Relaxed structures from a DFT study of one Ru atom on free-standing monolayer h-BN with a single B vacancy

They can include metastable forms and reference structures, such as a clean host or a free molecule. Learned potentials proposed many of the starting structures, and made any amorphous part.

A slab (B35N36Ru, net moment 3 μB), relaxed in r2SCAN+rVV10:
72
Lattice="14.9964 0 0 -7.4982 12.9873 0 0 0 14" pbc="T T F"
N -1.252 7.937 6.048
N 1.248 7.937 6.047
B -0.002 8.658 6.041
N -0.002 10.102 6.048
B 7.496 0.002 6.136
N -2.503 5.774 6.128
N -0.002 5.774 6.12
N 2.499 5.774 6.125
B -1.252 6.494 6.091
B 1.248 6.494 6.09
B 3.748 6.493 6.134
B 11.244 6.493 6.136
N -3.751 7.935 6.127
N 3.747 7.935 6.126
B -2.502 8.658 6.091
B 2.498 8.658 6.09
N -2.5 10.101 6.12
N 2.496 10.101 6.12
B -1.251 10.823 6.091
B 1.247 10.823 6.091
N -1.25 12.267 6.128
N 1.246 12.267 6.128
B 5.004 0.001 6.234
B 9.989 0.001 6.236
N 7.496 1.444 6.175
B 6.245 2.165 6.211
B 8.747 2.165 6.213
N 6.247 3.608 6.209
N 8.746 3.608 6.211
B 2.501 4.335 6.232
B 4.997 4.328 6.21
B 7.496 4.329 6.202
B 9.996 4.328 6.212
B 12.491 4.335 6.235
N 4.998 5.772 6.172
N 7.496 5.772 6.209
N 9.995 5.772 6.175
B 6.248 6.495 6.21
B 8.745 6.495 6.211
B 4.994 8.652 6.233
B 9.999 8.652 6.234
N 4.996 1.444 6.272
N 9.997 1.444 6.274
N -1.258 3.624 6.333
N 1.255 3.624 6.331
N 3.747 3.607 6.271
N 11.245 3.607 6.274
B -0.002 4.337 6.262
N 6.248 7.937 6.271
N 8.745 7.937 6.272
N -4.99 10.087 6.332
N 4.986 10.087 6.332
B -3.745 10.819 6.262
B 3.741 10.819 6.263
N -3.733 12.264 6.333
N 3.729 12.263 6.334
B 3.745 2.163 6.374
B 11.248 2.164 6.376
B 7.496 8.661 6.374
N 2.504 1.447 6.602
N 12.489 1.447 6.602
B -1.264 2.209 6.635
B 1.26 2.209 6.634
N 7.497 10.094 6.601
B -6.218 10.79 6.634
B 6.215 10.79 6.632
B -4.956 12.976 6.634
B 4.953 12.976 6.633
N -0.002 1.623 6.972
N -6.094 12.176 6.971
N 6.093 12.177 6.966
Ru 14.994 0 7.959
